Relaxed structures: amorphous Hf68Lu22Al10 oxide

A learned potential made each cell by melting and quenching, and DFT then relaxed it at 0 K.

A cell of the glass, with its volume free (Al4Hf24Lu8O66), relaxed in r2SCAN+rVV10:
102
Lattice="10.8269 0 0 0 10.8269 0 0 0 10.8269" pbc="T T T"
O 2.872 8.454 0.437
O 6.346 7.068 0.545
O 7.121 9.449 0.514
Hf 7.913 3.578 0.711
O 10.109 10.702 0.735
Hf 6.16 0.439 0.763
Hf 0.25 1.617 1.006
Hf 9.114 9.077 1.059
Hf 10.558 5.423 1.186
O 2.141 0.711 1.33
O 4.696 1.909 1.313
O 1.633 6.428 1.55
O 0.766 3.663 1.587
O 10.303 7.625 1.616
O 9.247 2.378 1.671
O 8.605 5.318 1.66
Hf 3.24 9.781 1.846
O 4.298 5.073 1.962
Hf 6.195 8.106 2.231
O 5.261 9.999 2.202
O 6.862 3.651 2.525
O 7.105 0.659 2.645
Hf 4.938 3.338 2.734
O 4.074 7.993 2.781
O 8.114 8.571 2.946
O 0.126 1.387 3.126
Hf 0.874 7.509 3.181
O 1.551 9.485 3.175
O 10.785 5.542 3.292
O 6.183 6.467 3.333
Hf 0.512 3.576 3.588
Lu 8.814 1.516 3.667
Lu 7.988 5.239 3.723
Hf 4.211 6.259 3.834
O 3.563 0.004 3.883
Hf 5.559 0.175 4.012
O 2.232 2.454 4.194
Hf 1.596 0.549 4.302
O 5.53 2.165 4.273
O 9.444 3.508 4.31
O 3.94 4.324 4.363
O 2.276 6.982 4.595
O 10.489 7.945 4.737
Al 8.757 8.3 4.682
O 5.541 9.189 4.88
O 8.081 6.797 5.317
O 6.689 4.496 5.374
O 0.847 4.279 5.474
Lu 3.423 8.813 5.549
O 8.175 9.713 5.541
O 0.177 1.388 5.701
O 4.64 6.816 5.707
O 8.3 1.915 5.842
Hf 2.834 3.616 5.907
Hf 6.466 2.663 6.107
O 5.748 0.598 6.19
O 2.223 10.727 6.18
Hf 9.972 3.266 6.439
Lu 0.962 6.494 6.44
O 4.478 2.749 6.7
Hf 6.54 9.551 6.666
Hf 7.05 5.876 6.857
O 8.646 4.645 7.161
O 2.645 5.136 7.181
O 2.474 7.952 7.349
Hf 3.924 0.894 7.405
O 2.17 2.343 7.451
O 6.367 7.724 7.458
O 4.401 9.709 7.476
Hf 0.754 0.781 7.589
O 0.178 4.596 7.785
Lu 4.146 6.561 7.771
O 10.276 7.254 7.795
O 5.516 4.92 8.049
O 10.079 2.075 8.069
O 6.888 2.566 8.089
O 10.262 10.268 8.261
O 7.188 9.975 8.578
Lu 8.272 1.025 8.694
Hf 9.59 5.572 8.84
O 2.477 0.207 8.88
O 7.717 6.324 8.9
Al 10.435 8.641 8.868
Al 5.485 3.307 9.008
O 4.81 1.512 9.087
Lu 1.848 4.241 9.142
Hf 3.168 9.118 9.272
O 4.834 7.893 9.456
Hf 6.908 8.085 9.548
O 1.188 8.481 9.621
O 2.938 6.116 9.758
O 3.776 3.545 9.92
O 9.088 8.319 10.02
O 0.411 5.966 10.145
O 1.312 2.265 10.188
O 9.446 4.228 10.375
Hf 3.25 1.578 10.524
O 6.25 4.02 10.49
O 7.515 1.557 10.639
Al 1.761 7.101 10.721
Lu 4.794 5.614 10.822
O 4.243 10.516 10.793

A cell of the glass, with its volume free (Al3Hf24Lu7O63), relaxed in r2SCAN+rVV10:
97
Lattice="10.4641 0 0 0 10.4641 0 0 0 10.4641" pbc="T T T"
O 4.947 4.005 0.028
O 8.057 7.995 0.081
O 5.545 6.935 0.314
O 2.763 7.05 0.312
O 2.08 1.558 0.483
O 9.827 10.225 0.523
Lu 5.384 1.01 1.177
O 9.275 2.865 1.239
O 2.467 4.584 1.347
Hf 1.318 10.086 1.301
O 5.595 9.317 1.447
O 7.564 0.809 1.481
O 3.244 9.52 1.536
Hf 5.525 5.232 1.656
Hf 6.988 7.89 1.782
O 10.33 5.29 1.856
Hf 1.566 6.55 1.857
Lu 0.968 2.994 1.951
O 7.425 5.827 2.028
O 5.995 3.165 2.181
O 0.594 8.378 2.25
Hf 7.854 2.482 2.599
O 0.57 0.752 2.801
O 2.946 2.155 2.922
O 5.495 7.127 2.99
O 3.068 7.241 2.965
O 4.397 4.848 3.279
O 8.186 8.169 3.343
Hf 4.236 8.861 3.256
O 5.295 0.976 3.411
Lu 9.058 5.999 3.538
O 8.221 4.035 3.832
Lu 9.686 9.672 3.759
Hf 4.574 2.901 3.877
O 1.721 5.524 4.021
O 0.656 2.929 4.111
O 8.339 1.313 4.174
O 2.644 9.836 4.227
Al 3.41 6.071 4.326
Hf 1.871 1.267 4.441
O 5.95 9.209 4.37
Al 0.95 4.357 5.041
O 10.367 7.807 4.965
Hf 6.506 0.599 5.101
O 6.242 2.788 5.066
Al 7.238 8.187 5.092
O 0.423 0.031 5.445
O 8.008 6.6 5.381
O 3.493 7.68 5.391
O 3.373 2.261 5.493
O 9.843 4.945 5.509
Hf 8.392 3.085 5.62
O 8.17 9.624 5.629
O 4.113 5.025 5.706
Hf 1.569 8.704 5.8
Lu 6.213 5.488 6.064
O 6.106 7.602 6.444
O 9.985 2.267 6.511
O 1.598 3.975 6.586
O 5.247 10.455 6.566
Hf 9.779 6.643 6.691
O 7.585 1.394 6.797
Hf 9.394 0.313 7.027
O 7.625 4.212 7.041
O 1.349 7.009 7.007
Hf 4.467 8.632 6.973
O 2.695 9.808 7.037
Hf 3.565 3.615 7.061
O 10.369 9.026 7.56
O 5.172 2.752 7.92
Hf 0.403 3.204 8.117
O 5.775 5.535 8.148
O 8.569 7.337 8.131
O 10.339 5.252 8.279
Lu 6.123 0.534 8.404
O 2.412 2.484 8.41
O 3.488 7.786 8.53
O 0.06 1.159 8.703
O 2.956 4.919 8.724
Lu 2.212 0.408 8.827
O 5.746 8.783 8.808
O 8.289 10.289 8.817
Hf 6.722 3.764 8.87
Hf 1.892 6.578 8.92
Hf 6.814 7.042 9.029
O 8.885 3.179 9.141
Hf 9.734 8.723 9.543
O 4.287 0.18 9.742
O 6.757 1.933 9.917
O 1.39 9.186 9.877
O 7.62 5.275 9.952
O 0.796 3.755 10.123
Hf 8.768 1.348 10.233
Hf 2.984 3.522 10.229
O 0.182 6.832 10.19
Hf 9.607 4.964 10.33
Hf 4.189 8.531 10.374

A cell of the glass, with its volume free (Al4Hf24Lu8O66), relaxed in r2SCAN+rVV10:
102
Lattice="10.811 0 0 0 10.811 0 0 0 10.811" pbc="T T T"
Hf 2.461 10.451 0.145
O 3.828 2.896 0.172
O 8.289 5.439 0.205
O 10.492 7.214 0.425
O 6.273 3.231 0.494
Lu 2.006 3.992 0.527
O 0.553 9.696 0.783
O 10.694 4.61 0.883
Lu 4.116 7.251 0.922
O 7.961 8.612 0.927
O 5.908 5.954 1.104
O 2.793 8.835 1.434
O 3.609 0.6 1.479
O 8.716 2.625 1.471
Lu 10.661 0.807 1.609
O 6.684 0.893 1.66
Hf 7.3 4.576 1.674
O 2.388 5.811 1.712
Hf 4.946 2.123 1.793
O 1.028 2.634 1.925
Lu 0.941 7.661 1.993
Hf 7.306 9.87 2.356
O 5.523 8.913 2.462
O 8.987 0.114 2.735
O 3.7 3.519 2.678
Hf 10.512 4.007 2.726
O 1.371 0.177 3.147
O 4.069 7.033 3.095
O 6.322 3.135 3.197
Lu 3.705 9.856 3.194
O 7.418 6.197 3.301
Hf 8.133 1.861 3.401
O 8.596 4.061 3.371
O 10.426 8.684 3.407
O 10.504 5.987 3.461
Lu 2.312 2.077 3.552
Hf 3.258 5.291 3.566
O 4.329 1.151 3.834
O 10.17 2.087 3.972
O 1.412 4.187 4.018
Hf 5.81 7.406 3.982
O 7.544 8.679 4.076
Al 0.72 9.784 4.234
O 6.896 0.42 4.344
Hf 9.181 7.42 4.382
O 2.2 8.892 4.422
O 5.212 5.385 4.674
Hf 7.281 4.712 4.796
O 2.441 6.339 5.075
O 4.669 8.79 5.107
Hf 5.612 1.815 5.268
O 7.533 2.735 5.447
Hf 0.501 5.353 5.491
O 1.992 1.983 5.618
O 8.833 5.786 5.603
O -0.001 7.298 5.689
Al 3.045 7.972 5.723
O 0.094 10.389 5.761
Hf 10.784 1.721 5.933
O 4.423 3.373 5.99
O 6.467 7.079 5.984
Lu 6.611 9.547 6.085
O 10.247 3.693 6.17
O 8.7 8.417 6.537
O 5.6 0.611 6.787
Hf 5.056 5.368 6.842
O 6.966 4.71 6.874
O 1.816 4.854 7.013
O 1.952 8.348 7.107
Hf 10.796 8.759 7.138
Hf 2.722 2.979 7.234
O 3.952 7.022 7.18
O 9.312 1.429 7.3
Hf 7.941 6.665 7.44
Hf 8.547 3.354 7.597
O 1 2.084 7.842
O 5.568 9.257 7.961
O 3.861 1.712 8.32
O 9.135 5.186 8.266
Hf 2.081 6.491 8.316
O 4.107 4.368 8.363
Al 4.889 0.07 8.503
O 6.142 6.514 8.599
O 0.2 7.215 8.59
O 10.578 10.034 8.66
O 6.998 2.986 8.823
Al 4.809 7.872 8.771
Hf 10.55 1.2 9.102
O 8.485 7.589 9.217
Hf 5.061 2.894 9.434
O 3.499 10.096 9.375
O 9.359 2.797 9.515
O 1.313 5.063 9.608
O 3.367 7.102 9.674
O 5.912 0.951 9.767
Hf 10.182 5.68 10.02
O 5.479 8.267 10.428
Lu 9.706 9.028 10.391
O 1.162 1.2 10.529
O 9.136 0.391 10.592
Hf 7.723 1.852 10.554
Hf 7.069 7.138 10.602

A cell of the glass, with its volume free (Al4Hf24Lu8O66), relaxed in r2SCAN+rVV10:
102
Lattice="10.7569 0 0 0 10.7569 0 0 0 10.7569" pbc="T T T"
O 6.932 0.041 0.028
O 6.024 2.565 0.122
O 4.114 6.046 0.301
Lu 2.093 1.495 0.497
Hf 0.203 6.278 0.636
O 3.005 3.402 0.676
Hf 7.584 4.02 0.67
O 1.469 7.937 0.734
O 4.133 8.675 0.76
O 0.333 4.195 0.874
Lu 8.255 9.007 0.882
O 4.637 0.67 1.212
O 8.36 2.185 1.152
O 10.185 10.176 1.498
O 2.134 10.282 1.493
O 5.745 4.461 1.646
Hf 6.591 1.11 1.831
Hf 3.412 7.024 1.86
O 1.779 5.855 2.015
O 0.974 1.917 2.3
O 10.101 7.234 2.252
O 7.76 10.401 2.446
Hf 1.608 3.884 2.45
O 8.487 4.789 2.493
O 7.606 7.72 2.559
Hf 0.652 8.836 2.555
Hf 3.931 10.059 2.595
Al 10.421 0.791 2.653
Al 8.669 6.471 3.081
O 6.639 2.606 3.264
O 2.525 8.351 3.258
O 4.984 8.462 3.293
O 3.339 3.236 3.391
O 4.201 5.94 3.395
Hf 5.184 4.116 3.506
O 5.587 0.319 3.631
O 9.357 1.631 3.767
Hf 8.374 3.39 4.02
O 0.408 4.152 4.003
Lu 6.943 9.195 3.979
O 0.252 10.393 3.956
O 2.898 10.654 4.229
O 6.793 4.7 4.621
O 0.439 8.047 4.707
O 8.77 6.373 4.864
Hf 4.436 7.3 4.915
Lu 2.868 1.851 4.979
Al 5.995 1.137 5.203
O 4.874 2.455 5.54
O 6.308 7.677 5.48
Hf 1.613 9.597 5.476
Hf 9.518 0.669 5.646
O 8.283 9.868 5.6
O 0.766 1.696 5.723
O 7.585 1.78 5.662
O 9.26 3.56 5.855
Hf 0.555 3.726 5.971
O 4.695 5.633 6.023
Hf 10.265 6.998 6.077
O 3.379 8.519 6.152
O 5.601 10.433 6.156
O 2.61 3.565 6.286
Hf 7.017 5.873 6.306
O 0.942 5.66 6.482
O 0.092 10.165 6.753
O 2.741 0.188 6.861
Al 4.17 9.92 7.067
Hf 4.397 3.854 7.152
O 6.396 4.077 7.186
O 8.936 7.787 7.433
Lu 7.136 9.276 7.441
Hf 8.006 2.936 7.473
O 0.882 7.878 7.452
O 9.488 1.405 7.59
O 8.574 5.27 7.606
Lu 1.001 1.123 8
O 0.614 3.356 8
O 6.471 7.051 7.956
Hf 2.094 6.308 8.127
O 6.887 1.395 8.436
O 3.778 5.234 8.603
Hf 10.294 8.925 8.598
O 5.128 9.668 8.578
O 4.437 2.714 8.865
O 8.621 9.908 8.944
O 2.989 7.886 9.018
Hf 8.094 6.482 9.27
O 8.604 3.209 9.446
O 0.881 5.67 9.504
O 0.865 10.105 9.457
O 3.229 0.435 9.72
Hf 5.327 0.929 9.707
Hf 10.532 3.784 9.733
Lu 5.093 7.383 9.657
Lu 8.666 1.075 9.887
O 6.556 5.156 9.976
O 0.264 1.852 10.085
O 9.78 7.683 10.142
O 7.056 7.84 10.34
Hf 2.547 9.349 10.348
Hf 4.612 4.141 10.48
O 9.128 5.315 10.661

A cell of the glass, with its volume free (Al3Hf24Lu7O63), relaxed in r2SCAN+rVV10:
97
Lattice="10.5778 0 0 0 10.5778 0 0 0 10.5778" pbc="T T T"
O 4.626 3.932 0.32
Hf 5.5 8.48 0.283
O 1.033 0.05 0.526
Hf 8.986 5.268 0.719
Hf 3.217 0.082 0.777
Hf 2.783 3.343 0.789
Hf 10.112 2.084 0.893
Hf 0.284 8.73 0.928
Lu 6.754 0.843 1.032
Hf 5.731 5.379 1.219
O 6.872 7.215 1.3
O 5.035 10.109 1.454
O 1.575 7.235 1.615
O 9.516 7.062 1.728
O 10.293 4.09 1.887
O 4.514 7.032 2.03
O 8.074 9.823 2.024
O 7.532 4.602 2.067
O 3.045 1.581 2.159
O 8.383 1.899 2.165
Al 3.015 7.797 2.414
O 2.633 9.49 2.443
O 5.765 2.112 2.603
O 2.496 3.876 2.801
Hf 7.923 7.938 2.82
O 0.241 1.58 2.857
O 10.451 9.3 2.995
O 5.049 4.702 3.101
Hf 9.001 0.332 3.443
Hf 7.24 3.211 3.547
Lu 0.467 7.055 3.507
Hf 4.101 2.666 3.57
Hf 0.644 3.668 3.685
Lu 1.612 0.18 3.85
Al 4.667 6.334 3.877
O 2.983 7.068 4.008
O 6.086 7.487 4.165
O 9.002 6.928 4.328
O 7.911 9.395 4.392
O 9.313 3.583 4.555
O 7.857 1.524 4.807
O 7.145 4.784 4.811
O 0.801 5.361 4.774
O 3.14 1.42 4.87
O 5.539 2.791 5.092
O 10.268 0.276 5.173
O 1.098 8.141 5.322
Al 6.49 8.782 5.313
O 1.035 2.624 5.4
O 4.176 5.578 5.523
O 5.349 10.041 5.719
Hf 8.874 5.354 5.8
Lu 9.576 8.734 5.776
Hf 2.32 6.672 6.036
Hf 9.716 2.118 6.086
Hf 5.724 4.519 6.26
Hf 6.341 1.165 6.401
O 7.514 8.614 6.704
O 9.802 6.781 6.828
Hf 2.394 1.834 6.852
O 7.183 5.756 6.969
O 8.377 1.149 7.33
O 4.407 1.618 7.331
O 9.246 3.84 7.268
O 3.365 7.742 7.318
O 6.532 2.991 7.516
O 2.235 0.029 7.662
O 0.413 2.012 7.815
O 1.52 5.825 7.779
O 9.822 9.336 7.77
Lu 4.277 9.702 7.798
O 6.244 0.135 8.109
O 2.691 3.341 8.144
O 4.974 4.861 8.167
Hf 7.767 9.381 8.593
Hf 10.161 7.383 8.696
O 5.824 8.255 8.714
Hf 8.164 2.559 8.833
Hf 6.451 6.32 8.754
Lu 0.442 0.053 8.942
Hf 4.84 2.919 8.943
Hf 0.89 4.115 8.901
O 8.175 7.326 9.033
Lu 2.889 6.83 9.318
O 1.233 8.185 9.633
O 10.301 5.715 9.781
O 9.125 1.068 9.983
O 6.54 2.272 9.969
O 3.674 9.108 10.024
O 9.537 8.994 10.135
O 3.67 1.679 10.187
O 9.362 3.525 10.157
O 7.2 5.103 10.189
O 4.905 6.52 10.216
O 2.195 4.928 10.258
O 1.164 2.604 10.418
O 6.935 9.714 10.377

A cell of the glass, with its volume free (Al3Hf24Lu9O66), relaxed in r2SCAN+rVV10:
102
Lattice="10.6805 0 0 0 10.6805 0 0 0 10.6805" pbc="T T T"
Lu 1.783 6.523 0.308
O 4.086 2.392 0.438
O 1.57 2.702 0.519
O 5.944 8.639 0.542
O 9.334 3.184 0.58
O 3.421 7.859 0.618
O 4.077 4.946 0.826
O 10.225 0.597 0.909
Hf 5.079 6.706 1.014
O 6.246 1.314 1.117
Hf 8.378 1.451 1.133
Hf 8.009 4.645 1.229
O 8.022 10.128 1.29
O 8.663 7.757 1.497
O 0.935 8.126 1.473
Hf 10.054 9.326 1.495
O 4.119 10.323 1.616
Hf 2.602 1.279 1.653
Hf 0.266 3.827 1.745
Hf 4.988 3.39 2.032
O 6.697 6.01 2.041
Hf 6.165 10.107 2.04
O 1.459 5.413 2.279
O 7.005 3.306 2.47
O 9.388 4.954 2.582
Lu 2.761 8.775 2.636
O 1.45 10.627 2.672
O 4.385 7.225 2.933
O 1.353 2.534 3.01
O 3.963 1.99 3.118
O 9.356 1.999 3.053
Hf 8.07 7.054 3.336
O 6.938 8.773 3.416
O 4.296 4.551 3.549
O 6.751 0.601 3.677
Al 0.925 6.246 3.718
O 9.713 9.887 3.735
O 10.076 7.094 3.779
Hf 0.281 0.975 4.022
Hf 7.857 2.774 4.337
O 1.713 7.787 4.311
O 3.787 9.66 4.285
Lu 2.662 3.466 4.637
Hf 4.741 6.218 4.619
O 6.709 6.15 4.801
Hf 7.91 10.015 4.863
Lu 4.841 0.712 4.956
O 1.333 5.135 5.024
O 6.043 2.729 5.136
O 8.385 8.005 5.246
O 8.596 4.289 5.348
Hf 10.565 8.49 5.266
O 1.194 10.275 5.3
O 8.664 1.328 5.576
O 0.894 2.226 5.561
Al 2.828 8.936 5.676
O 3.665 2.161 6.101
O 3.725 7.361 6.054
O 3.967 4.877 6.188
O 6.511 10.475 6.253
Hf 7.935 6.441 6.613
O 10.164 6.88 6.635
Lu 10.04 3.373 6.674
O 9.355 9.746 6.727
O 3.756 10.182 6.73
Hf 5.24 3.361 6.846
O 1.404 8.364 6.794
Lu 1.725 6.165 6.916
Lu 2.019 0.878 6.988
O 6.302 7.661 7.11
O 6.281 5.044 7.557
Hf 5.516 9.438 7.713
Hf 8.159 0.694 7.798
O 6.599 2.018 7.778
O 0.578 4.614 7.832
O 8.583 4.766 8.015
Lu 4.65 6.436 8.017
O 9.783 1.798 8.073
Hf 10.479 8.726 8.234
O 0.854 10.379 8.44
O 8.648 7.37 8.455
O 1.987 2.339 8.595
O 4.569 3.204 8.761
O 4.131 8.39 8.775
O 7.284 9.648 8.781
O 2.923 5.54 9.019
Hf 10.079 5.665 9.057
O 0.758 7.164 9.144
Al 7.13 5.058 9.182
O 4.97 0.183 9.268
Lu 0.444 1.316 9.754
O 7.905 1.289 9.822
Hf 5.899 1.933 9.802
Hf 2.898 3.625 9.773
O 6.07 6.466 9.804
O 9.669 9.054 10.132
Hf 7.799 8.163 10.202
O 8.412 5.839 10.348
Hf 3.795 9.648 10.337
O 6.686 3.81 10.424
O 2.234 0.126 10.644
O 0.443 4.895 10.614
